Relaxed structures from a DFT study of these cases:
- an O vacancy near the interface of amorphous Al2O3 on amorphous In3GaZn2O8
- an O vacancy with added 2 H near the interface of amorphous Al2O3 on amorphous In3GaZn2O8

They can include metastable forms and reference structures, such as a clean host or a free molecule. Learned potentials proposed many of the starting structures, and made any amorphous part.

A periodic cell (Al52Ga10H2In30O157Zn20, charge +1, net moment 1 μB), relaxed in r2SCAN:
271
Lattice="11 0 0 0 11 0 0 0 26.1985" pbc="T T T"
O 7.542 9.481 0.249
O 0.339 10.072 0.211
In 8.239 3.525 0.409
In 2.557 3.752 0.643
O 5.542 7.165 0.618
Zn 6.94 0.244 0.816
Zn 3.604 0.343 0.777
O 9.227 5.19 1.014
Ga 5.732 5.278 1.048
In 3.47 7.46 1.104
In 9.397 9.114 1.085
O 5.982 3.2 1.156
O 1.32 7.736 1.163
O 3.855 5.223 1.418
In 0.093 6.034 1.43
Zn 0.051 2.438 1.628
O 9.185 2.247 1.718
O 3.275 9.678 1.74
O 3.297 2.045 1.912
Zn 1.34 9.719 1.958
O 1.04 3.993 2.28
O 5.85 0.121 2.433
O 9.445 7.5 2.418
O 0.865 0.801 2.558
O 8.853 10.53 2.574
Zn 8.455 5.741 2.716
In 5.334 2.131 2.796
O 6.523 5.639 2.761
O 3.943 7.266 3.171
Zn 4.12 5.192 3.414
Ga 10.329 0.109 3.499
Ga 2.341 1.548 3.464
Zn 8.874 2.743 3.539
O 0.568 6.525 3.634
O 0.242 9.45 3.633
In 4.287 9.466 3.569
O 7.165 1.979 3.943
O 9.44 4.521 4.021
Ga 10.19 7.749 4.129
In 7.265 10.707 4.144
O 4.703 3.531 4.214
O 6.154 8.932 4.212
O 3.547 0.381 4.275
In 0.643 4.448 4.328
Zn 2.317 7.132 4.292
O 10.05 1.511 4.611
In 6.402 6.896 4.572
O 2.653 5.3 4.829
O 1.77 2.584 4.88
O 8.532 7.138 5.021
O 2.96 8.723 5.226
Zn 1.187 9.49 5.363
In 6.325 2.886 5.629
O 8.834 10.166 5.577
O 6.839 5.002 5.689
O 10.84 8.117 5.913
Zn 4.307 0.509 6.044
O 6.341 0.498 5.985
In 8.95 5.025 6.058
In 3.162 3.879 6.16
O 0.098 4.838 6.335
O 5.18 6.97 6.301
In 9.149 1.049 6.464
Zn 1.189 1.571 6.493
O 4.529 2.38 6.619
O 8.156 2.967 6.746
In 8.855 8.424 6.847
O 1.256 10.648 6.852
Zn 0.386 6.58 7.065
In 3.883 8.287 7.135
Zn 5.857 5.492 7.323
O 10.647 1.853 7.562
O 4.285 10.338 7.641
O 2.126 2.845 7.709
O 9.358 6.458 7.66
O 1.78 7.776 7.877
O 7.169 8.772 8.037
In 6.412 10.777 8.007
O 4.171 4.724 8.082
Ga 0.931 9.485 8.204
O 8.334 0.572 8.373
In 3.996 2.565 8.692
In 7.774 2.782 8.839
O 10.174 9.205 8.814
O 5.933 1.725 8.924
O 6.836 4.82 8.918
In 0.386 3.042 9.032
Zn 8.63 5.624 9.243
O 4.344 8.068 9.259
O 9.468 3.874 9.665
Zn 2.308 7.522 9.81
O 1.794 9.7 9.84
In 3.925 10.148 9.889
O 3.206 1.139 10.048
In 4.839 5.206 10.044
In 6.546 8.204 9.956
In 9.267 0.064 10.133
O 6.043 10.249 10.24
Ga 10.162 8.065 10.342
O 10.79 1.421 10.45
O 1.815 3.708 10.383
O 8.51 7.209 10.425
O 0.546 6.926 10.602
Zn 1.41 0.437 10.671
O 4.636 3.261 10.736
Zn 5.985 1.675 10.93
O 7.967 1.685 10.859
O 3.206 6.298 11.051
O 6.024 6.504 11.142
Ga 2.988 2.649 11.492
O 9.84 9.523 11.534
In 9.345 2.935 11.743
In 1.442 5.307 11.779
O 3.74 9.526 12.012
Zn 7.859 6.357 12.124
O 2.043 1.24 12.344
O 10.822 4.117 12.444
In 4.479 7.431 12.356
O 7.939 4.477 12.579
O 5.35 1.251 12.703
O 6.239 8.57 12.657
Zn 5.542 10.359 12.724
O 2.847 3.958 12.834
H 4.598 5.438 13.174
Ga 9.916 8.928 13.301
O 9.96 1.475 13.356
O 8.693 7.517 13.517
Ga 0.792 1.429 13.638
In 2.455 9.541 13.634
O 0.638 8.387 13.688
O 1.107 5.654 14.043
O 3.341 7.601 14.037
Ga 5.828 2.095 14.237
H 5.234 3.611 14.248
Al 0.059 4.281 14.161
Al 7.937 4.257 14.3
Zn 3.704 4.516 14.365
In 7.129 8.533 14.542
O 7.6 2.548 14.598
O 1.266 10.951 14.616
O 0.951 2.891 14.734
O 6.385 10.481 14.661
O 9.372 9.894 14.828
Al 0.849 7.115 14.915
O 9.544 4.656 15.004
In 9.086 1.077 15.231
O 7.241 5.596 15.3
O 3.087 9.434 15.724
O 10.307 7.269 15.82
O 4.04 5.762 15.863
Al 3.643 7.672 15.867
O 5.636 7.665 15.907
O 5.222 1.554 15.952
Al 8.918 6.154 15.991
Al 6.137 0.055 16.29
O 2.994 3.548 16.266
O 1.946 6.925 16.262
Al 9.813 8.935 16.296
Al 1.826 10.541 16.299
Al 5.755 5.838 16.366
Al 1.206 2.655 16.506
O 8.147 8.206 16.58
O 10.359 2.107 16.656
Al 2.342 5.213 16.712
O 7.83 0.361 16.806
O 2.046 1.166 16.899
Al 4.501 2.857 16.972
O 0.64 4.336 17.031
O 0.288 9.738 16.955
O 5.722 4.158 17.161
Al 9.775 3.617 17.41
O 5.52 9.813 17.369
O 8.858 5.181 17.484
Al 6.545 8.233 17.471
O 8.03 2.887 17.823
O 6.582 6.384 17.947
O 3.871 7.758 17.857
Al 7.244 4.456 18.091
O 2.597 10.269 18.218
Al 4.1 9.416 18.342
Al 7.901 1.235 18.357
O 4.178 2.053 18.478
O 2.548 5.315 18.458
Al 2.515 1.147 18.744
Al 0.834 9.637 18.695
O 1.408 2.604 18.817
Al 2.71 6.982 18.951
Al 1.108 4.397 19.116
O 6.441 0.614 19.15
O 10.171 3.516 19.191
O 1.324 8.015 19.166
O 6.829 8.548 19.218
O 10.147 9.114 19.284
O 9.319 0.901 19.367
O 0.021 5.772 19.444
O 0.79 0.24 19.561
Al 10.867 1.88 19.557
Al 7.194 6.813 19.691
O 7.48 4.768 19.849
Al 10.651 7.457 19.916
Al 5.057 1.566 19.984
Al 9.415 5.06 19.974
O 8.906 6.829 20.032
O 4.523 9.384 20.13
Al 6.363 10.005 20.285
Al 9.463 10.373 20.274
O 3.329 0.905 20.423
O 3.413 6.808 20.555
O 1.817 4.342 20.914
O 5.908 6.413 20.863
O 5.903 2.857 20.968
O 7.951 10.235 21.066
O 0.417 1.932 21.288
Al 6.108 4.66 21.324
Al 4.808 7.788 21.305
O 5.553 0.387 21.385
Al 0.94 0.218 21.484
O 2.053 9.841 21.542
Al 3.775 10.497 21.494
O 9.819 4.657 21.645
O 0.129 7.448 21.63
Al 2.925 5.527 21.656
O 10.393 10.432 21.747
O 6.155 8.806 21.953
Al 1.351 3.122 22.105
O 4.342 4.594 22.205
Al 6.49 1.697 22.311
Al 1.675 8.181 22.397
Al 0.09 5.781 22.545
O 3.607 8.308 22.584
O 8.151 2.303 22.694
Al 7.531 9.595 22.659
O 7.158 4.872 22.826
O 1.87 6.334 22.817
O 2.743 2.434 23.011
Al 8.791 4.103 22.982
O 0.622 4.075 23.348
O 3.961 10.932 23.302
O 1.002 0.438 23.436
Al 10.42 10.013 23.443
Al 4.122 3.42 23.519
O 8.949 8.915 23.479
O 7.003 0.098 23.567
O 5.565 2.404 23.689
O 9.793 5.902 23.784
Al 2.634 0.881 23.89
O 0.716 8.823 23.866
O 4.966 6.443 24.067
Al 6.515 5.771 24.236
Al 4.106 7.914 24.215
Al 8.526 1.519 24.27
Al 9.208 7.393 24.431
Al 5.388 10.808 24.358
O 9.814 0.335 24.578
O 9.318 3.368 24.607
O 7.513 7.122 24.848
O 5.352 9.102 24.819
Al 0.044 3.866 24.977
O 3.986 3.398 25.301
Al 0.513 0.616 25.374
O 2.781 8.05 25.35
O 2.33 0.63 25.567
Al 5.664 2.594 25.596
O 6.561 4.609 25.574
Al 0.987 8.413 25.63
O 7.439 1.791 25.66
O 5.168 0.771 25.837
O 10.23 7.778 25.81
Al 6.514 8.22 25.834
O 0.44 2.344 25.867
O 0.998 4.968 25.977

A periodic cell (Al52Ga10H2In30O157Zn20, charge +2), relaxed in r2SCAN:
271
Lattice="11 0 0 0 11 0 0 0 26.1985" pbc="T T T"
O 0.359 10.124 0.208
In 8.289 3.505 0.335
O 7.535 9.46 0.264
In 2.535 3.776 0.601
O 5.569 7.122 0.599
Zn 6.894 0.212 0.833
Zn 3.558 0.384 0.769
O 9.251 5.187 0.994
Ga 5.739 5.24 1.051
In 3.501 7.466 1.1
In 9.4 9.155 1.115
O 5.97 3.191 1.165
O 1.355 7.771 1.187
O 3.856 5.224 1.415
In 0.107 6.071 1.425
Zn 0.046 2.512 1.581
O 9.184 2.268 1.722
O 3.283 9.713 1.733
O 3.3 2.084 1.905
Zn 1.344 9.748 1.953
O 1.036 4.044 2.284
O 9.438 7.515 2.435
O 5.85 0.129 2.474
O 0.86 0.852 2.541
O 8.851 10.563 2.595
Zn 8.458 5.746 2.677
In 5.324 2.147 2.816
O 6.529 5.637 2.771
O 3.991 7.293 3.167
Ga 2.338 1.582 3.439
Zn 4.116 5.211 3.394
Ga 10.34 0.17 3.484
Zn 8.879 2.785 3.528
In 4.319 9.522 3.544
O 0.236 9.497 3.63
O 0.579 6.57 3.658
O 7.169 2.017 3.948
O 9.448 4.561 4.033
Ga 10.191 7.784 4.132
O 4.7 3.563 4.241
In 7.283 10.742 4.162
O 3.575 0.446 4.27
In 0.645 4.492 4.336
Zn 2.346 7.172 4.266
O 6.162 8.975 4.255
O 10.044 1.547 4.627
In 6.395 6.927 4.555
O 2.657 5.341 4.83
O 1.771 2.617 4.858
O 8.528 7.178 5.044
O 2.995 8.762 5.203
Zn 1.209 9.506 5.339
In 6.367 2.923 5.643
O 8.832 10.207 5.613
O 6.84 5.035 5.705
O 10.844 8.165 5.921
Zn 4.34 0.554 6.036
O 6.39 0.562 6.016
In 3.217 3.865 6.076
In 8.953 5.094 6.053
O 5.235 7.045 6.342
Zn 1.221 1.559 6.436
O 0.098 4.855 6.383
In 9.137 1.091 6.481
O 4.579 2.412 6.648
O 8.203 3.028 6.787
In 8.842 8.468 6.84
O 1.384 10.659 6.823
Zn 0.409 6.631 7.049
In 3.91 8.364 7.119
Zn 5.858 5.528 7.325
O 10.715 1.704 7.597
O 2.147 2.879 7.638
O 4.322 10.403 7.648
O 9.379 6.533 7.666
O 1.805 7.856 7.867
In 6.433 10.859 8.036
O 4.194 4.764 8.106
O 7.215 8.869 8.103
Ga 0.95 9.572 8.2
O 8.34 0.676 8.441
In 3.987 2.631 8.699
In 7.785 2.848 8.878
In 0.394 3.113 8.869
O 6.871 4.873 8.94
O 10.199 9.326 8.857
O 5.939 1.807 8.964
Zn 8.643 5.707 9.227
O 4.38 8.178 9.304
O 9.54 3.964 9.643
Zn 2.358 7.619 9.764
O 1.805 9.793 9.848
In 3.932 10.247 9.88
In 4.897 5.236 10.042
In 6.579 8.306 10.005
O 3.206 1.218 10.063
In 9.29 0.143 10.188
O 1.782 3.705 10.296
Ga 10.181 8.155 10.339
O 6.035 10.358 10.29
O 8.539 7.283 10.438
O 10.79 1.538 10.498
O 0.573 7.01 10.545
Zn 1.424 0.548 10.674
O 4.629 3.321 10.781
Zn 6 1.719 10.948
O 8.011 1.795 10.958
O 3.234 6.362 10.991
O 6.051 6.536 11.165
Ga 2.972 2.768 11.531
In 1.419 5.335 11.537
O 9.903 9.55 11.616
In 9.537 3.055 11.668
Zn 7.885 6.382 12.09
O 3.693 9.579 12.059
In 4.495 7.566 12.213
O 2.024 1.367 12.364
O 8.008 4.497 12.521
O 10.879 4.357 12.575
O 6.262 8.649 12.6
O 5.314 1.315 12.715
O 2.78 4.189 12.747
Zn 5.52 10.427 12.782
Ga 9.927 8.846 13.349
O 9.92 1.549 13.438
H 7.79 2.138 13.541
O 8.663 7.48 13.555
In 2.371 9.363 13.615
Ga 0.793 1.386 13.684
O 0.614 8.13 13.754
O 3.418 7.348 13.972
Zn 3.326 5.255 14.126
Ga 5.492 2.302 14.211
H 5.084 3.807 14.162
Al 7.962 4.333 14.233
Al 0.118 4.231 14.304
O 7.505 2.537 14.386
In 7.085 8.504 14.538
O 6.351 10.437 14.649
O 1.187 10.819 14.559
O 0.9 2.778 14.844
O 1.294 5.431 14.779
O 9.397 9.822 14.877
O 9.526 4.642 15.014
Al 0.8 7.069 15.174
O 7.196 5.541 15.301
In 9.243 0.947 15.354
O 3.094 9.377 15.611
O 5.174 1.598 15.909
O 3.976 5.739 15.895
O 5.608 7.617 15.886
Al 3.67 7.654 15.929
O 10.243 7.207 15.966
Al 8.849 6.099 16.061
Al 6.093 0.076 16.243
Al 1.819 10.453 16.269
O 2.872 3.498 16.438
Al 5.696 5.774 16.384
O 1.976 7.082 16.443
Al 9.75 8.881 16.392
Al 2.216 5.188 16.637
O 8.076 8.182 16.588
Al 1.216 2.61 16.651
O 7.791 0.366 16.78
O 10.335 2.025 16.784
O 2.018 1.062 16.879
O 0.271 9.678 16.947
Al 4.403 2.852 17.006
O 0.505 4.282 17.139
O 5.672 4.113 17.183
O 5.49 9.821 17.331
Al 9.743 3.569 17.498
O 8.794 5.115 17.519
Al 6.471 8.202 17.474
O 7.98 2.831 17.842
O 6.546 6.343 17.942
O 3.959 7.75 17.885
Al 7.193 4.396 18.126
O 2.588 10.175 18.184
Al 7.869 1.18 18.379
O 2.479 5.308 18.406
Al 4.127 9.41 18.386
O 4.156 1.942 18.469
Al 2.482 1.055 18.741
Al 0.825 9.575 18.692
O 1.368 2.538 18.763
Al 2.707 6.959 18.896
Al 1.086 4.368 19.099
O 6.426 0.544 19.181
O 1.306 7.964 19.188
O 6.794 8.519 19.211
O 10.105 3.451 19.279
O 10.12 9.06 19.258
O 9.298 0.824 19.366
O 0.792 0.185 19.543
O 10.98 5.711 19.504
Al 10.839 1.819 19.554
Al 7.169 6.784 19.685
O 7.447 4.718 19.873
Al 10.634 7.407 19.938
Al 5.019 1.491 19.985
Al 9.378 5.02 20.043
O 8.874 6.795 20.04
O 4.52 9.353 20.156
Al 6.358 9.95 20.33
Al 9.448 10.306 20.285
O 3.306 0.822 20.427
O 3.422 6.771 20.509
O 5.861 2.81 20.943
O 1.837 4.272 20.861
O 5.899 6.377 20.864
O 7.948 10.175 21.099
O 0.421 1.888 21.27
Al 6.068 4.625 21.315
Al 4.797 7.739 21.302
O 5.532 0.336 21.42
Al 0.937 0.178 21.482
O 2.029 9.79 21.546
Al 3.751 10.419 21.537
Al 2.922 5.483 21.595
O 9.735 4.673 21.744
O 0.097 7.419 21.653
O 10.395 10.385 21.743
O 6.158 8.751 21.955
Al 1.368 3.079 22.082
O 4.332 4.559 22.182
Al 6.419 1.674 22.279
Al 1.665 8.142 22.399
Al 0.116 5.756 22.576
O 3.615 8.3 22.572
O 8.109 2.155 22.676
Al 7.543 9.501 22.685
O 7.127 4.779 22.816
O 1.903 6.311 22.762
Al 8.686 3.882 22.921
O 2.761 2.389 22.976
O 0.671 4.061 23.306
O 3.936 10.887 23.34
O 0.987 0.41 23.435
Al 4.113 3.396 23.51
O 8.981 8.862 23.497
Al 10.448 9.983 23.452
O 7.016 0.005 23.629
O 5.553 2.361 23.686
Al 2.615 0.87 23.895
O 0.733 8.79 23.881
O 10.094 5.931 24.006
O 5.002 6.423 24.029
Al 8.369 1.273 24.244
Al 6.538 5.724 24.227
Al 4.12 7.878 24.204
Al 5.367 10.761 24.389
Al 9.286 7.369 24.495
O 9.792 0.292 24.574
O 9.266 3.447 24.557
O 7.566 7.065 24.836
O 5.375 9.053 24.814
Al 10.962 4.072 24.909
O 3.989 3.398 25.287
Al 0.467 0.7 25.372
O 2.805 8.045 25.351
O 2.29 0.745 25.577
Al 5.658 2.59 25.606
O 6.558 4.563 25.564
O 7.422 1.753 25.666
Al 1.011 8.44 25.651
O 5.151 0.75 25.849
O 0.355 2.45 25.816
Al 6.55 8.172 25.821
O 10.245 7.833 25.89
O 1.03 5.031 25.972

A periodic cell (Al52Ga10H2In30O157Zn20, charge +2), relaxed in r2SCAN:
271
Lattice="11 0 0 0 11 0 0 0 26.1985" pbc="T T T"
O 0.332 10.071 0.22
O 7.535 9.475 0.264
In 8.243 3.512 0.414
In 2.554 3.769 0.641
O 5.55 7.16 0.63
Zn 6.913 0.234 0.816
Zn 3.581 0.355 0.771
O 9.22 5.183 1.032
Ga 5.737 5.274 1.055
In 3.477 7.464 1.104
In 9.392 9.116 1.098
O 5.979 3.199 1.171
O 1.325 7.732 1.173
O 3.858 5.228 1.425
In 0.088 6.035 1.429
Zn 0.059 2.459 1.623
O 9.194 2.248 1.737
O 3.274 9.69 1.744
O 3.303 2.057 1.912
Zn 1.337 9.71 1.96
O 1.037 4.018 2.288
O 9.447 7.501 2.437
O 5.859 0.123 2.459
O 0.869 0.812 2.56
O 8.863 10.526 2.602
Zn 8.453 5.744 2.725
In 5.333 2.135 2.815
O 6.519 5.641 2.784
O 3.967 7.282 3.173
Zn 4.137 5.21 3.411
Ga 10.343 0.127 3.503
Ga 2.349 1.55 3.454
Zn 8.895 2.754 3.552
O 0.249 9.462 3.645
In 4.312 9.491 3.556
O 0.576 6.542 3.663
O 7.175 1.997 3.952
O 9.453 4.534 4.048
Ga 10.196 7.765 4.141
O 4.708 3.548 4.24
In 7.286 10.722 4.158
O 3.583 0.414 4.28
In 0.652 4.47 4.348
Zn 2.337 7.15 4.285
O 6.162 8.959 4.253
O 10.053 1.512 4.64
In 6.405 6.918 4.581
O 2.662 5.319 4.837
O 1.777 2.593 4.866
O 8.536 7.155 5.046
O 2.996 8.737 5.225
Zn 1.213 9.483 5.358
In 6.369 2.901 5.647
O 8.835 10.179 5.621
O 6.847 5.014 5.715
O 10.848 8.137 5.933
Zn 4.35 0.524 6.046
O 6.398 0.535 6.023
In 3.218 3.85 6.091
In 8.959 5.064 6.069
O 5.234 7.021 6.35
O 0.105 4.83 6.393
In 9.141 1.06 6.495
Zn 1.22 1.544 6.453
O 4.579 2.389 6.644
O 8.203 3 6.791
O 1.362 10.641 6.839
In 8.851 8.447 6.865
Zn 0.411 6.603 7.065
In 3.908 8.335 7.14
Zn 5.862 5.507 7.337
O 10.709 1.714 7.604
O 2.152 2.86 7.653
O 9.376 6.502 7.674
O 4.323 10.38 7.662
O 1.803 7.821 7.884
In 6.437 10.824 8.046
O 4.194 4.741 8.107
O 7.208 8.834 8.121
Ga 0.941 9.532 8.205
O 8.345 0.646 8.453
In 3.998 2.601 8.696
In 7.787 2.827 8.88
In 0.4 3.105 8.889
O 10.191 9.277 8.851
O 5.946 1.774 8.96
O 6.865 4.85 8.951
Zn 8.633 5.69 9.241
O 4.372 8.142 9.301
O 9.533 3.947 9.649
Zn 2.342 7.59 9.794
O 1.796 9.761 9.85
In 3.925 10.215 9.896
In 6.552 8.271 10.028
O 3.187 1.195 10.059
In 4.88 5.217 10.053
In 9.271 0.127 10.214
O 1.766 3.697 10.33
Ga 10.177 8.121 10.348
O 6.036 10.33 10.31
O 10.779 1.521 10.512
O 8.525 7.258 10.451
O 0.567 6.976 10.579
Zn 1.399 0.504 10.666
O 4.626 3.288 10.763
Zn 6.004 1.717 10.947
O 8.007 1.793 10.969
O 3.231 6.334 11.017
O 6.026 6.505 11.196
Ga 2.962 2.701 11.505
In 1.46 5.316 11.622
O 9.876 9.536 11.607
In 9.534 3.064 11.671
O 3.712 9.56 12.031
Zn 7.866 6.372 12.108
In 4.467 7.499 12.303
O 2.016 1.294 12.363
O 10.872 4.357 12.6
O 8.013 4.489 12.55
O 6.253 8.605 12.616
O 5.302 1.282 12.703
Zn 5.526 10.388 12.728
O 2.815 4.088 12.755
Ga 9.929 8.833 13.342
O 9.909 1.556 13.453
H 7.854 2.14 13.57
O 8.664 7.471 13.563
In 2.405 9.434 13.628
Ga 0.781 1.385 13.673
O 0.626 8.169 13.707
O 3.353 7.509 14.007
Ga 5.553 2.2 14.221
H 5.083 3.717 14.199
Al 0.102 4.239 14.33
Al 7.968 4.336 14.264
O 7.512 2.532 14.398
Zn 3.362 4.499 14.446
In 7.094 8.517 14.536
O 6.372 10.462 14.641
O 1.171 10.84 14.589
O 0.928 2.786 14.826
O 1.313 5.418 14.761
O 9.393 9.807 14.879
O 9.521 4.619 15.067
Al 0.856 7.08 15.092
O 7.197 5.552 15.308
In 9.272 0.917 15.37
O 3.124 9.446 15.657
O 3.979 5.759 15.845
O 5.193 1.584 15.938
O 10.291 7.208 15.913
O 5.621 7.637 15.881
Al 3.661 7.675 15.866
Al 8.844 6.165 16.076
Al 6.117 0.063 16.256
O 2.922 3.543 16.323
Al 1.834 10.486 16.288
Al 5.684 5.8 16.371
O 1.97 7.116 16.423
Al 9.795 8.864 16.381
Al 1.21 2.619 16.637
Al 2.179 5.262 16.631
O 8.119 8.119 16.591
O 7.813 0.365 16.788
O 10.356 2.045 16.768
O 2.062 1.106 16.876
Al 4.431 2.862 17.01
O 0.279 9.711 16.954
O 0.535 4.299 17.102
O 5.677 4.131 17.163
O 5.517 9.815 17.339
Al 9.746 3.604 17.45
O 8.811 5.16 17.531
Al 6.485 8.195 17.476
O 7.989 2.865 17.802
O 6.538 6.35 17.942
O 3.958 7.752 17.875
Al 7.197 4.433 18.11
O 2.596 10.212 18.198
Al 7.873 1.218 18.369
O 2.487 5.317 18.391
Al 4.123 9.412 18.36
O 4.153 2.008 18.488
O 1.382 2.568 18.745
Al 0.834 9.6 18.698
Al 2.495 1.087 18.751
Al 2.714 6.972 18.896
Al 1.087 4.387 19.099
O 6.42 0.589 19.153
O 10.126 3.476 19.229
O 1.316 7.986 19.182
O 6.801 8.527 19.211
O 10.126 9.084 19.253
O 9.3 0.857 19.355
O 0.794 0.216 19.535
Al 10.843 1.846 19.541
O 10.989 5.743 19.459
Al 7.17 6.793 19.696
O 7.447 4.742 19.861
Al 10.635 7.429 19.922
Al 5.035 1.538 20.001
Al 9.384 5.038 19.991
O 8.88 6.812 20.029
O 4.514 9.374 20.14
Al 6.349 9.977 20.307
Al 9.444 10.332 20.269
O 3.305 0.87 20.43
O 3.41 6.781 20.516
O 1.823 4.298 20.873
O 5.896 6.395 20.874
O 5.88 2.835 20.973
O 7.94 10.207 21.073
O 0.424 1.909 21.258
Al 6.083 4.641 21.337
Al 4.789 7.762 21.299
O 5.538 0.367 21.394
Al 0.936 0.198 21.479
O 2.038 9.812 21.536
Al 3.759 10.464 21.511
Al 2.91 5.505 21.618
O 0.093 7.441 21.638
O 9.786 4.653 21.665
O 10.39 10.408 21.73
O 6.14 8.788 21.952
Al 1.348 3.102 22.09
O 4.325 4.584 22.201
Al 6.47 1.678 22.32
Al 1.655 8.158 22.391
Al 0.068 5.768 22.551
O 3.594 8.284 22.577
O 8.135 2.276 22.694
Al 7.518 9.572 22.672
O 7.14 4.849 22.835
O 1.855 6.31 22.779
O 2.737 2.422 23.005
Al 8.761 4.059 22.98
O 0.616 4.056 23.329
O 3.944 10.912 23.311
O 0.99 0.424 23.421
Al 10.416 10.001 23.436
Al 4.109 3.415 23.523
O 8.944 8.903 23.485
O 6.99 0.082 23.576
O 5.552 2.393 23.697
O 9.817 5.893 23.824
Al 2.618 0.872 23.886
O 0.707 8.807 23.869
O 4.96 6.429 24.08
Al 6.511 5.76 24.244
Al 4.101 7.901 24.212
Al 8.509 1.495 24.275
Al 9.213 7.384 24.446
Al 5.374 10.797 24.368
O 9.806 0.321 24.574
O 9.303 3.353 24.603
O 5.348 9.089 24.82
O 7.512 7.113 24.851
Al 0.03 3.872 24.962
O 3.979 3.398 25.306
Al 0.494 0.616 25.378
O 2.778 8.044 25.352
O 2.311 0.632 25.562
Al 5.657 2.594 25.604
O 6.56 4.598 25.583
Al 0.983 8.409 25.635
O 7.431 1.781 25.671
O 5.157 0.764 25.846
O 10.226 7.776 25.831
Al 6.514 8.212 25.836
O 0.419 2.346 25.862
O 0.99 4.965 25.971
